Relaxed point defects in AlGaAsP (R3m)

Each is one defect in a periodic cell, named by the atoms that it adds and removes. Nearby atoms may have rearranged, and its site needn't be the most stable one. Unless it was free, the lattice is the bulk crystal's, which may come from another functional.

One P vacancy (Al12As12Ga12P11, charge -3), relaxed in r2SCAN:
47
Lattice="-7.8764 2.2737 -6.4331 -1.9691 -7.958 -6.4331 -9.8455 1.1369 6.4331" pbc="T T T"
Ga -9.882 -3.437 -9.761
As -7.881 -4.549 -8.931
As -11.81 -4.533 -8.765
Al -8.396 -4.844 -6.488
Al -15.689 -4.558 -6.493
Al -4.016 -4.557 -6.424
Al -19.667 -4.534 -6.421
Al -5.955 -1.197 -6.424
Al -13.757 -1.121 -6.425
Al -9.823 -1.124 -6.38
Al -11.317 -4.536 -6.178
P -6.028 -5.66 -5.699
P -13.652 -5.629 -5.7
P -7.915 -2.389 -5.7
P -15.741 -2.267 -5.716
P -11.804 -2.221 -5.655
P -9.807 1.158 -5.622
Ga -10.133 -5.843 -4.008
Ga -13.792 -5.704 -3.327
Ga -5.938 -5.732 -3.308
Ga -15.756 -2.277 -3.347
Ga -11.763 -2.268 -3.279
Ga -7.931 -2.276 -3.308
Ga -3.948 -2.277 -3.293
Ga -5.948 1.12 -3.327
Ga -13.755 1.182 -3.279
Ga -9.81 1.157 -3.232
As -8.022 -6.736 -2.532
As -9.846 -3.576 -2.531
As -13.786 -3.407 -2.459
As -5.921 -3.419 -2.454
As -15.751 -0.005 -2.459
As -1.973 -3.429 -2.436
As -11.803 0.009 -2.404
As -3.955 0.009 -2.435
As -7.86 -0.003 -2.332
Al -9.823 -3.349 -0.058
Al -11.752 0.037 0.051
Al -3.916 0.013 0.053
Al -7.622 0.422 0.255
P -11.83 -4.501 0.727
P -9.734 -1.051 0.734
P -15.72 2.24 0.729
P -5.856 -1.153 0.779
P -13.769 -1.127 0.756
Ga -9.868 -1.135 3.108
As -9.868 1.124 4.006

One P vacancy (Al12As12Ga12P11, charge +1), loosely relaxed in r2SCAN:
47
Lattice="-7.8764 2.2737 -6.4331 -1.9691 -7.958 -6.4331 -9.8455 1.1369 6.4331" pbc="T T T"
Ga -9.828 -3.391 -9.734
As -11.769 -4.556 -8.846
As -7.912 -4.567 -8.809
Al -15.8 -4.52 -6.477
Al -11.942 -4.456 -6.413
Al -3.94 -4.537 -6.417
Al -13.801 -1.152 -6.398
Al -9.84 -1.118 -6.418
Al -5.899 -1.14 -6.417
Al -7.832 -4.517 -6.33
P -13.813 -5.687 -5.692
P -9.808 1.162 -5.7
P -5.898 -5.702 -5.622
P -15.773 -2.286 -5.649
P -7.886 -2.251 -5.624
P -11.806 -2.238 -5.643
Ga -9.827 -5.657 -3.826
Ga -13.782 -5.69 -3.305
Ga -15.766 -2.283 -3.258
Ga -11.809 -2.267 -3.271
Ga -3.936 -2.272 -3.293
Ga -13.783 1.143 -3.272
Ga -9.838 1.149 -3.322
Ga -5.882 1.144 -3.304
Ga -5.914 -5.694 -3.244
Ga -7.886 -2.279 -3.247
As -7.955 -6.775 -2.537
As -9.847 -3.491 -2.528
As -11.799 0.014 -2.456
As -13.788 -3.415 -2.438
As -5.897 -3.407 -2.416
As -1.96 -3.398 -2.439
As -15.76 -0.003 -2.438
As -7.866 0.043 -2.427
As -3.928 0.001 -2.439
Al -11.774 -6.796 -0.061
Al -9.849 -3.468 -0.038
Al -7.864 -0.203 -0.008
Al -11.821 0 -0.008
Al -3.922 -0.001 0.014
P -9.87 -1.163 0.741
P -11.822 -4.55 0.759
P -5.873 -1.153 0.788
P -13.782 -1.134 0.77
P -15.757 2.272 0.756
Ga -9.845 -1.128 3.128
As -9.763 1.188 3.854

One P vacancy (Al12As12Ga12P11, charge -1), loosely relaxed in r2SCAN:
47
Lattice="-7.8764 2.2737 -6.4331 -1.9691 -7.958 -6.4331 -9.8455 1.1369 6.4331" pbc="T T T"
Ga -9.873 -3.416 -9.819
As -11.827 -4.497 -8.898
As -7.938 -4.521 -8.863
Al -15.635 -4.563 -6.421
Al -4.078 -4.524 -6.444
Al -11.364 -4.408 -6.434
Al -8.382 -4.398 -6.385
Al -13.792 -1.14 -6.419
Al -5.91 -1.111 -6.408
Al -9.868 -1.033 -6.392
P -13.543 -5.64 -5.72
P -6.166 -5.584 -5.706
P -15.773 -2.286 -5.689
P -11.81 -2.188 -5.665
P -9.82 1.232 -5.66
P -7.909 -2.148 -5.614
Ga -9.808 -6.154 -3.922
Ga -13.734 -5.695 -3.349
Ga -5.96 -5.666 -3.333
Ga -15.782 -2.281 -3.3
Ga -11.759 -2.322 -3.296
Ga -3.953 -2.259 -3.293
Ga -13.708 1.083 -3.267
Ga -5.919 1.139 -3.251
Ga -9.8 1.168 -3.263
Ga -7.945 -2.233 -3.217
As -9.832 -3.686 -2.651
As -7.887 -6.853 -2.465
As -13.799 -3.413 -2.467
As -5.931 -3.388 -2.44
As -2.001 -3.437 -2.43
As -15.744 -0.007 -2.44
As -11.742 -0.046 -2.42
As -3.908 0.024 -2.444
As -7.873 0.072 -2.23
Al -9.87 -3.507 -0.136
Al -11.758 -6.803 -0.032
Al -11.751 0.015 0.032
Al -3.958 0.074 0.035
Al -7.853 0.044 0.368
P -11.891 -4.521 0.68
P -9.847 -1.243 0.734
P -5.854 -1.176 0.797
P -13.777 -1.108 0.76
P -15.696 2.292 0.788
Ga -9.887 -1.208 3.12
As -9.796 1.094 3.911

One P vacancy (Al12As12Ga12P11, charge -2, atomic moments summing to 0.4 μB), loosely relaxed in r2SCAN:
47
Lattice="-7.8764 2.2737 -6.4331 -1.9691 -7.958 -6.4331 -9.8455 1.1369 6.4331" pbc="T T T"
Ga -9.851 -3.43 -9.708
As -7.907 -4.566 -8.761
As -11.788 -4.546 -8.745
Al -15.793 -4.526 -6.53
Al -3.931 -4.553 -6.405
Al -13.787 -1.135 -6.383
Al -9.844 -1.127 -6.385
Al -5.909 -1.13 -6.406
Al -7.918 -4.575 -6.222
Al -11.781 -4.509 -6.201
P -13.85 -5.658 -5.694
P -15.774 -2.286 -5.655
P -9.793 1.167 -5.675
P -5.872 -5.692 -5.606
P -11.829 -2.204 -5.627
P -7.867 -2.242 -5.607
Ga -9.983 -5.748 -4.855
Ga -13.765 -5.709 -3.312
Ga -15.768 -2.284 -3.254
Ga -3.944 -2.277 -3.267
Ga -5.928 1.142 -3.278
Ga -9.799 1.163 -3.255
Ga -5.946 -5.742 -3.199
Ga -11.724 -2.285 -3.243
Ga -7.943 -2.28 -3.201
Ga -13.752 1.224 -3.243
As -8.108 -6.663 -2.588
As -9.826 -3.692 -2.593
As -13.768 -3.411 -2.435
As -5.912 -3.415 -2.409
As -1.959 -3.412 -2.421
As -15.746 0.011 -2.435
As -11.791 0.016 -2.424
As -3.936 0.009 -2.42
As -7.861 0.021 -2.314
Al -11.782 -6.801 -0.131
Al -9.846 -3.455 -0.098
Al -11.786 0.017 0.028
Al -3.929 -0.004 0.049
Al -7.826 0.022 0.233
P -9.854 -1.204 0.739
P -11.804 -4.567 0.758
P -5.857 -1.178 0.806
P -13.775 -1.132 0.779
P -15.768 2.291 0.755
Ga -9.856 -1.108 3.121
As -9.672 1.238 3.759

One P vacancy (Al12As12Ga12P11, charge -4, atomic moments summing to 0.2 μB), relaxed in r2SCAN:
47
Lattice="-7.8764 2.2737 -6.4331 -1.9691 -7.958 -6.4331 -9.8455 1.1369 6.4331" pbc="T T T"
Ga -9.883 -3.443 -9.765
As -7.88 -4.547 -8.937
As -11.805 -4.533 -8.759
Al -8.427 -4.857 -6.501
Al -15.695 -4.564 -6.496
Al -4.003 -4.556 -6.403
Al -19.668 -4.532 -6.405
Al -5.945 -1.184 -6.401
Al -13.752 -1.119 -6.409
Al -9.825 -1.138 -6.385
Al -11.282 -4.524 -6.148
P -6.026 -5.652 -5.706
P -13.655 -5.628 -5.708
P -7.905 -2.388 -5.707
P -15.742 -2.265 -5.719
P -11.8 -2.217 -5.654
P -9.817 1.156 -5.636
Ga -10.184 -5.881 -4.029
Ga -13.795 -5.7 -3.333
Ga -5.931 -5.734 -3.309
Ga -15.748 -2.272 -3.346
Ga -11.755 -2.273 -3.277
Ga -7.93 -2.274 -3.311
Ga -3.953 -2.28 -3.294
Ga -5.958 1.122 -3.33
Ga -13.756 1.188 -3.278
Ga -9.806 1.159 -3.242
As -8.028 -6.725 -2.536
As -9.84 -3.591 -2.537
As -13.779 -3.404 -2.452
As -5.921 -3.42 -2.45
As -15.745 0 -2.451
As -1.975 -3.434 -2.441
As -11.799 0.01 -2.407
As -3.963 0.011 -2.442
As -7.861 -0.003 -2.328
Al -9.831 -3.35 -0.064
Al -3.932 0.019 0.047
Al -11.759 0.034 0.052
Al -7.596 0.442 0.282
P -11.815 -4.503 0.724
P -9.733 -1.051 0.727
P -15.717 2.258 0.726
P -5.854 -1.151 0.779
P -13.76 -1.122 0.755
Ga -9.865 -1.141 3.102
As -9.888 1.111 4.015

One As vacancy (Al12As11Ga12P12, charge +3), relaxed in r2SCAN:
47
Lattice="-7.8764 2.2737 -6.4331 -1.9691 -7.958 -6.4331 -9.8455 1.1369 6.4331" pbc="T T T"
Ga -10.234 -3.183 -9.914
As -11.805 -4.608 -8.862
Al -15.716 -4.568 -6.427
Al -11.812 -4.525 -6.399
Al -9.885 -1.152 -6.408
Al -7.915 2.252 -6.431
Al -7.869 -4.544 -5.901
P -13.762 -5.691 -5.699
P -9.86 -5.693 -5.668
P -5.873 -5.708 -5.673
P -15.769 -2.281 -5.727
P -11.833 -2.273 -5.681
P -7.881 -2.234 -5.673
P -9.865 1.126 -5.704
Ga -15.387 -2.059 -3.473
Ga -5.906 0.697 -3.477
Ga -13.759 -5.701 -3.362
Ga -9.888 1.111 -3.367
Ga -9.846 -5.684 -3.274
Ga -5.907 -5.696 -3.276
Ga -11.806 -2.261 -3.322
Ga -7.884 -2.269 -3.276
Ga -3.951 -2.275 -3.318
Ga -13.769 1.142 -3.321
As -5.905 -3.411 -2.461
As -11.827 -0.005 -2.453
As -7.881 -6.831 -2.444
As -13.775 -3.454 -2.445
As -9.857 -3.407 -2.446
As -1.941 -3.378 -2.431
As -15.787 0.034 -2.446
As -7.923 0.037 -2.429
As -3.897 0.015 -2.428
Al -13.799 -3.373 0.001
Al -9.847 -3.367 0.004
Al -5.9 -3.406 -0.016
Al -15.729 -0.03 0.001
Al -11.805 0.007 -0.007
Al -7.858 -0.009 0.034
Al -3.971 -0.027 0.027
P -11.81 -4.552 0.702
P -9.843 -1.115 0.735
P -15.754 2.282 0.703
P -5.918 -1.152 0.753
P -13.767 -1.125 0.754
Ga -9.851 -1.103 3.071
As -9.847 1.138 3.984

One As vacancy (Al12As11Ga12P12, charge -3), loosely relaxed in r2SCAN:
47
Lattice="-7.8764 2.2737 -6.4331 -1.9691 -7.958 -6.4331 -9.8455 1.1369 6.4331" pbc="T T T"
Ga -7.618 -6.17 -9.297
Ga -9.151 -3.516 -9.294
As -11.635 -4.483 -8.899
Al -8.035 -4.638 -6.822
Al -15.793 -4.587 -6.465
Al -11.832 -4.564 -6.451
Al -3.929 -4.602 -6.432
Al -19.633 -4.513 -6.369
Al -9.846 -1.102 -6.434
Al -5.951 -1.098 -6.432
P -5.975 -5.679 -5.755
P -15.788 -2.291 -5.805
P -7.906 -2.332 -5.756
P -13.798 -5.691 -5.674
P -9.874 -5.7 -5.661
P -11.85 -2.264 -5.71
P -9.82 1.153 -5.636
Ga -5.826 -5.732 -3.371
Ga -16.328 -2.6 -3.438
Ga -7.882 -2.179 -3.374
Ga -13.772 -5.695 -3.265
Ga -9.796 -5.654 -3.293
Ga -11.944 -2.287 -3.335
Ga -3.94 -2.275 -3.33
Ga -13.859 1.038 -3.333
Ga -9.78 1.174 -3.255
As -7.836 -6.899 -2.495
As -13.979 -3.386 -2.484
As -5.937 -3.425 -2.522
As -9.899 -3.334 -2.498
As -15.826 -0.178 -2.484
As -11.813 0.002 -2.459
As -7.731 0.121 -2.466
As -1.987 -3.404 -2.447
As -3.939 -0.019 -2.448
Al -5.946 -3.43 -0.067
Al -9.904 -3.424 -0.034
Al -11.837 -0.012 0.011
Al -7.902 -0.004 -0.018
Al -3.909 -0.015 -0.001
P -13.81 -1.15 0.729
P -5.917 -1.168 0.723
P -9.859 -1.144 0.76
P -11.787 -4.542 0.863
P -15.733 2.298 0.863
Ga -9.85 -1.122 3.17
As -9.804 1.161 4.021

One As vacancy (Al12As11Ga12P12, charge +1), loosely relaxed in r2SCAN:
47
Lattice="-7.8764 2.2737 -6.4331 -1.9691 -7.958 -6.4331 -9.8455 1.1369 6.4331" pbc="T T T"
Ga -9.321 -3.459 -9.717
As -11.549 -4.532 -8.916
Al -11.799 -4.524 -6.456
Al -15.719 -4.524 -6.438
Al -13.836 -1.152 -6.41
Al -9.889 -1.117 -6.442
Al -7.857 -4.533 -6.077
P -13.759 -5.66 -5.695
P -9.84 -5.681 -5.682
P -5.869 -5.705 -5.688
P -15.822 -2.271 -5.679
P -11.852 -2.26 -5.696
P -7.89 -2.23 -5.701
P -9.841 1.153 -5.701
Ga -5.88 0.728 -3.458
Ga -5.763 -5.714 -3.282
Ga -13.757 -5.605 -3.322
Ga -9.773 -5.647 -3.274
Ga -3.928 -2.352 -3.316
Ga -16.286 -2.305 -3.296
Ga -7.914 -2.289 -3.307
Ga -11.979 -2.249 -3.335
Ga -13.815 1.102 -3.328
Ga -9.87 1.176 -3.342
As -7.805 -6.853 -2.465
As -9.942 -3.356 -2.491
As -14.047 -3.342 -2.462
As -15.817 -0.016 -2.468
As -3.861 -0.045 -2.451
As -5.943 -3.429 -2.448
As -1.934 -3.437 -2.448
As -11.831 0.021 -2.449
As -7.917 0.025 -2.441
Al -11.823 -6.773 -0.004
Al -13.768 -3.394 -0.002
Al -9.86 -3.382 -0.045
Al -15.737 -0.014 -0.027
Al -11.81 0.022 0.015
Al -7.873 -0.007 0.032
Al -3.956 -0.023 0.005
P -5.917 -1.149 0.742
P -15.745 2.297 0.707
P -11.773 -4.527 0.761
P -13.779 -1.128 0.757
P -9.849 -1.114 0.755
Ga -9.875 -1.061 3.139
As -9.819 1.206 3.974

One As vacancy (Al12As11Ga12P12, charge -1), loosely relaxed in r2SCAN:
47
Lattice="-7.8764 2.2737 -6.4331 -1.9691 -7.958 -6.4331 -9.8455 1.1369 6.4331" pbc="T T T"
Ga -9.375 -3.309 -9.758
Ga -7.618 -6.409 -9.565
As -11.552 -4.496 -8.923
Al -11.806 -4.542 -6.468
Al -9.883 -1.123 -6.459
Al -15.763 -4.57 -6.436
Al -19.639 -4.521 -6.417
Al -13.881 -1.193 -6.387
Al -7.84 -4.605 -6.287
P -13.762 -5.68 -5.68
P -9.835 -5.701 -5.709
P -5.871 -5.745 -5.694
P -11.858 -2.274 -5.702
P -7.894 -2.288 -5.747
P -9.802 1.131 -5.663
P -15.882 -2.328 -5.64
Ga -13.748 -5.653 -3.27
Ga -5.78 -5.738 -3.285
Ga -9.736 -5.641 -3.292
Ga -11.978 -2.28 -3.326
Ga -3.99 -2.286 -3.315
Ga -7.872 -2.196 -3.329
Ga -13.848 1.023 -3.307
Ga -9.769 1.161 -3.289
Ga -16.606 -2.619 -3.249
As -7.809 -6.906 -2.474
As -14.072 -3.34 -2.514
As -9.906 -3.327 -2.517
As -1.996 -3.338 -2.473
As -15.836 -0.189 -2.473
As -11.795 0.002 -2.451
As -3.89 -0.042 -2.454
As -7.724 0.119 -2.478
As -5.97 -3.452 -2.444
Al -13.799 -3.401 -0.068
Al -9.879 -3.403 -0.054
Al -3.911 -0.076 -0.012
Al -15.759 0.032 -0.016
Al -11.82 0 0.02
Al -7.869 -0.035 -0.025
P -11.828 -4.512 0.709
P -13.808 -1.138 0.746
P -5.913 -1.183 0.751
P -9.843 -1.133 0.752
P -15.732 2.298 0.812
Ga -9.822 -1.097 3.151
As -9.765 1.187 3.974

One As vacancy (Al12As11Ga12P12, charge -2, atomic moments summing to 0.4 μB), loosely relaxed in r2SCAN:
47
Lattice="-7.8764 2.2737 -6.4331 -1.9691 -7.958 -6.4331 -9.8455 1.1369 6.4331" pbc="T T T"
Ga -7.591 -6.442 -9.693
Ga -9.354 -3.37 -9.647
As -11.59 -4.48 -8.896
Al -7.862 -4.52 -6.556
Al -15.764 -4.567 -6.466
Al -19.645 -4.513 -6.415
Al -11.796 -4.543 -6.438
Al -13.885 -1.194 -6.397
Al -9.866 -1.105 -6.433
P -13.768 -5.678 -5.675
P -9.81 -5.658 -5.686
P -5.916 -5.697 -5.698
P -11.857 -2.26 -5.687
P -7.898 -2.256 -5.691
P -9.82 1.159 -5.656
P -15.867 -2.341 -5.644
Ga -13.742 -5.663 -3.266
Ga -5.8 -5.729 -3.32
Ga -9.743 -5.623 -3.299
Ga -11.966 -2.283 -3.308
Ga -3.975 -2.3 -3.31
Ga -7.864 -2.149 -3.313
Ga -13.871 1.01 -3.311
Ga -9.773 1.183 -3.279
Ga -16.639 -2.809 -3.221
As -7.817 -6.911 -2.49
As -14.054 -3.357 -2.492
As -1.981 -3.354 -2.454
As -9.893 -3.312 -2.485
As -15.841 -0.273 -2.497
As -3.897 -0.043 -2.458
As -7.705 0.172 -2.465
As -5.965 -3.441 -2.445
As -11.802 0.01 -2.448
Al -13.793 -3.432 -0.039
Al -9.871 -3.409 -0.026
Al -15.776 -0.002 -0.046
Al -11.818 -0.001 0.025
Al -7.864 0.023 -0.006
Al -3.929 -0.022 -0.002
P -5.919 -1.175 0.743
P -13.802 -1.147 0.746
P -15.732 2.258 0.739
P -11.814 -4.519 0.762
P -9.833 -1.121 0.757
Ga -9.801 -1.113 3.167
As -9.766 1.183 3.985

One As vacancy (Al12As11Ga12P12, charge -4, atomic moments summing to 0.5 μB), relaxed in r2SCAN:
47
Lattice="-7.8764 2.2737 -6.4331 -1.9691 -7.958 -6.4331 -9.8455 1.1369 6.4331" pbc="T T T"
Ga -7.778 -6.039 -9.299
Ga -9.116 -3.715 -9.299
As -11.689 -4.496 -8.903
Al -7.968 -4.599 -6.826
Al -15.808 -4.565 -6.46
Al -11.838 -4.57 -6.463
Al -9.828 -1.119 -6.463
Al -19.644 -4.519 -6.405
P -13.81 -5.684 -5.677
P -9.859 -5.691 -5.69
P -5.95 -5.665 -5.736
P -15.773 -2.283 -5.746
P -11.833 -2.268 -5.706
P -7.883 -2.318 -5.736
P -9.833 1.145 -5.661
Ga -5.843 -5.717 -3.359
Ga -7.875 -2.2 -3.359
Ga -13.822 -5.684 -3.263
Ga -9.848 -5.684 -3.327
Ga -16.257 -2.561 -3.315
Ga -11.894 -2.298 -3.324
Ga -3.885 -2.242 -3.279
Ga -13.843 1.083 -3.325
Ga -9.804 1.161 -3.262
As -7.86 -6.85 -2.494
As -1.969 -3.523 -2.477
As -13.915 -3.373 -2.478
As -9.865 -3.38 -2.494
As -5.912 -3.412 -2.505
As -15.784 -0.131 -2.477
As -11.82 -0.003 -2.462
As -7.769 0.084 -2.47
As -4.036 0.058 -2.477
Al -13.75 -3.453 -0.001
Al -9.891 -3.448 -0.027
Al -5.943 -3.428 -0.047
Al -11.836 -0.01 0.011
Al -7.911 -0.007 -0.03
Al -3.914 0.01 -0.03
Al -15.774 0.053 -0.001
P -5.913 -1.15 0.726
P -11.792 -4.554 0.823
P -9.861 -1.157 0.757
P -13.797 -1.142 0.751
P -15.747 2.299 0.822
Ga -9.864 -1.17 3.171
As -9.855 1.131 3.987

One Ga vacancy (Al12As12Ga11P12, charge -3), loosely relaxed in r2SCAN:
47
Lattice="-7.8764 2.2737 -6.4331 -1.9691 -7.958 -6.4331 -9.8455 1.1369 6.4331" pbc="T T T"
Ga -9.859 -3.424 -9.77
As -11.843 -4.539 -8.892
As -7.869 -4.548 -8.904
Al -15.726 -4.545 -6.522
Al -11.738 -4.6 -6.418
Al -7.957 -4.599 -6.43
Al -3.947 -4.56 -6.431
Al -9.846 -1.16 -6.415
Al -13.76 -1.128 -6.399
Al -5.919 -1.143 -6.431
P -13.773 -5.681 -5.678
P -5.925 -5.677 -5.67
P -15.737 -2.269 -5.681
P -11.798 -2.297 -5.657
P -7.873 -2.3 -5.671
P -9.848 1.13 -5.682
P -9.841 -5.687 -5.598
Ga -13.698 -5.748 -3.272
Ga -6.015 -5.732 -3.256
Ga -7.967 -2.352 -3.257
Ga -15.725 -2.261 -3.318
Ga -3.938 -2.278 -3.294
Ga -9.848 1.128 -3.292
Ga -5.921 1.125 -3.337
Ga -11.676 -2.351 -3.238
Ga -13.779 1.288 -3.238
As -8.144 -6.62 -2.517
As -9.802 -3.75 -2.516
As -13.764 -3.422 -2.457
As -1.954 -3.421 -2.451
As -15.751 0.018 -2.456
As -11.831 -0.013 -2.459
As -7.877 -0.038 -2.459
As -3.935 0.011 -2.451
As -5.9 -3.412 -2.436
Al -9.827 -3.397 -0.088
Al -11.79 0.01 -0.001
Al -3.954 0.003 0.018
Al -7.88 0.085 0.015
P -11.808 -4.552 0.73
P -15.75 2.277 0.729
P -13.776 -1.137 0.754
P -9.834 -1.137 0.756
P -5.916 -1.119 0.776
Ga -9.855 -1.035 3.162
As -9.64 1.253 3.911
Al -9.863 1.123 6.335

One Ga vacancy (Al12As12Ga11P12, charge -2, atomic moments summing to 0.6 μB), relaxed in r2SCAN:
47
Lattice="-7.8764 2.2737 -6.4331 -1.9691 -7.958 -6.4331 -9.8455 1.1369 6.4331" pbc="T T T"
Ga -9.856 -3.408 -9.748
As -11.87 -4.516 -8.901
As -7.87 -4.548 -8.901
Al -15.721 -4.546 -6.528
Al -11.738 -4.587 -6.431
Al -7.974 -4.609 -6.423
Al -3.95 -4.566 -6.424
Al -19.667 -4.536 -6.433
Al -13.76 -1.127 -6.401
Al -9.841 -1.15 -6.407
Al -5.927 -1.143 -6.425
P -13.766 -5.671 -5.69
P -5.939 -5.674 -5.675
P -15.742 -2.271 -5.692
P -11.797 -2.29 -5.657
P -7.88 -2.314 -5.677
P -9.83 1.142 -5.675
P -9.867 -5.703 -5.619
Ga -13.707 -5.671 -3.314
Ga -6.047 -5.736 -3.273
Ga -7.984 -2.381 -3.276
Ga -15.735 -2.269 -3.33
Ga -3.941 -2.277 -3.31
Ga -9.828 1.143 -3.279
Ga -5.91 1.12 -3.316
Ga -11.671 -2.33 -3.243
Ga -13.754 1.279 -3.243
As -8.179 -6.656 -2.51
As -9.849 -3.765 -2.51
As -13.758 -3.388 -2.454
As -1.947 -3.389 -2.451
As -7.874 -0.075 -2.47
As -15.718 0.004 -2.454
As -11.819 -0.009 -2.466
As -3.907 0.004 -2.451
As -5.921 -3.426 -2.446
Al -9.825 -3.39 -0.095
Al -11.788 0.012 -0.005
Al -3.943 0.005 0.025
Al -7.869 0.078 0
P -13.779 -1.137 0.745
P -9.823 -1.134 0.742
P -15.725 2.277 0.75
P -11.795 -4.529 0.751
P -5.909 -1.12 0.776
Ga -9.792 -1.083 3.118
As -9.732 1.2 3.972

One Al vacancy (Al11As12Ga12P12, charge -3), relaxed in r2SCAN:
47
Lattice="-7.8764 2.2737 -6.4331 -1.9691 -7.958 -6.4331 -9.8455 1.1369 6.4331" pbc="T T T"
Ga -9.826 -3.371 -9.85
As -11.782 -4.554 -8.914
As -7.878 -4.551 -8.904
Al -11.805 -4.569 -6.454
Al -15.799 -4.609 -6.387
Al -7.838 -4.528 -6.442
Al -13.799 -1.149 -6.416
Al -9.877 -1.06 -6.385
P -13.765 -5.689 -5.694
P -9.812 -5.667 -5.699
P -5.879 -5.697 -5.695
P -15.765 -2.284 -5.685
P -11.823 -2.302 -5.684
P -7.87 -2.246 -5.696
P -9.795 1.164 -5.714
Ga -9.865 1.123 -3.409
Ga -5.857 1.13 -3.417
Ga -13.68 -5.773 -3.298
Ga -9.945 -5.745 -3.302
Ga -5.902 -5.706 -3.321
Ga -15.739 -2.271 -3.301
Ga -11.827 -2.298 -3.296
Ga -7.889 -2.262 -3.322
Ga -3.914 -2.263 -3.302
Ga -13.805 1.134 -3.297
As -5.906 -3.413 -2.456
As -7.862 0.028 -2.483
As -7.889 -6.809 -2.447
As -13.786 -3.454 -2.438
As -9.838 -3.432 -2.447
As -1.949 -3.408 -2.426
As -15.786 0.013 -2.438
As -11.821 -0.008 -2.439
As -3.921 0.01 -2.425
Al -9.92 -3.425 0.046
Al -3.886 -0.07 0.048
Al -11.833 -0.014 0.022
Al -7.889 0.016 -0.022
Al -13.676 -3.448 0.05
Al -15.728 0.108 0.05
P -11.785 -4.646 0.705
P -9.838 -1.124 0.738
P -5.935 -1.133 0.748
P -15.819 2.344 0.706
P -13.805 -1.153 0.754
Ga -9.865 -1.012 3.135
As -9.832 1.138 4.221

One Al vacancy (Al11As12Ga12P12, charge -2, atomic moments summing to 0.6 μB), relaxed in r2SCAN:
47
Lattice="-7.8764 2.2737 -6.4331 -1.9691 -7.958 -6.4331 -9.8455 1.1369 6.4331" pbc="T T T"
Ga -9.824 -3.394 -9.863
As -11.779 -4.56 -8.916
As -7.888 -4.555 -8.89
Al -15.795 -4.61 -6.366
Al -11.801 -4.571 -6.442
Al -7.841 -4.53 -6.417
Al -13.799 -1.15 -6.417
Al -9.874 -1.093 -6.402
P -9.822 1.148 -5.762
P -13.754 -5.695 -5.674
P -9.823 -5.674 -5.659
P -5.88 -5.696 -5.689
P -15.766 -2.284 -5.679
P -11.826 -2.304 -5.687
P -7.87 -2.249 -5.69
Ga -9.833 1.14 -3.43
Ga -5.884 1.148 -3.431
Ga -13.743 -5.725 -3.275
Ga -5.895 -5.7 -3.316
Ga -15.745 -2.276 -3.3
Ga -11.819 -2.283 -3.307
Ga -7.879 -2.263 -3.317
Ga -3.912 -2.26 -3.309
Ga -13.792 1.133 -3.309
Ga -9.878 -5.708 -3.246
As -5.902 -3.412 -2.456
As -11.797 0.008 -2.459
As -7.866 0.03 -2.484
As -7.863 -6.824 -2.425
As -13.782 -3.425 -2.431
As -9.838 -3.405 -2.425
As -1.961 -3.433 -2.439
As -15.761 0 -2.434
As -3.955 0.016 -2.44
Al -3.913 -0.052 0.031
Al -11.824 -0.008 0.022
Al -7.888 0.02 -0.01
Al -15.725 0.096 0.05
Al -13.683 -3.439 0.052
Al -9.918 -3.422 0.067
P -11.793 -4.66 0.677
P -5.938 -1.136 0.745
P -15.836 2.344 0.674
P -13.797 -1.147 0.752
P -9.837 -1.112 0.756
Ga -9.857 -1.087 3.154
As -9.851 1.128 4.137

One interstitial P atom (Al12As12Ga12P13, charge +1), relaxed in r2SCAN:
49
Lattice="-7.8764 2.2737 -6.4331 -1.9691 -7.958 -6.4331 -9.8455 1.1369 6.4331" pbc="T T T"
Ga -9.869 -3.414 -9.736
As -11.832 -4.567 -8.923
As -7.908 -4.538 -8.871
P -8.492 0.957 -6.879
Al -11.778 -4.613 -6.45
Al -3.992 -4.533 -6.475
Al -10.009 -1.28 -6.488
Al -6.019 -1.055 -6.471
Al -15.512 -4.506 -6.436
Al -7.886 -4.523 -6.403
Al -18.993 -4.176 -6.27
P -13.678 -5.751 -5.683
P -5.921 -5.682 -5.708
P -11.926 -2.381 -5.71
P -15.764 -2.25 -5.696
P -7.955 -2.248 -5.7
P -10.308 0.947 -5.691
P -9.83 -5.694 -5.64
Ga -11.873 -2.304 -3.355
Ga -4.019 -2.294 -3.386
Ga -13.852 1.128 -3.355
Ga -9.917 1.131 -3.352
Ga -13.882 -5.668 -3.331
Ga -5.919 -5.683 -3.345
Ga -15.797 -2.258 -3.323
Ga -7.92 -2.273 -3.345
Ga -5.906 1.164 -3.305
Ga -9.795 -5.678 -3.25
As -13.834 -3.414 -2.478
As -9.893 -3.396 -2.468
As -5.961 -3.415 -2.484
As -2.059 -3.419 -2.512
As -15.824 0.023 -2.489
As -11.89 -0.023 -2.508
As -7.915 0.028 -2.538
As -3.99 -0.035 -2.482
As -7.844 -6.852 -2.45
Al -11.907 -0.025 -0.051
Al -7.94 0.041 -0.062
Al -4.159 0.043 -0.064
Al -5.943 -3.404 -0.028
Al -9.803 -3.324 -0.026
P -13.886 -1.123 0.687
P -9.892 -1.081 0.658
P -6.039 -1.138 0.717
P -11.781 -4.353 0.769
P -15.378 2.292 0.8
Ga -9.914 -1.199 3.001
As -9.977 1.068 3.967
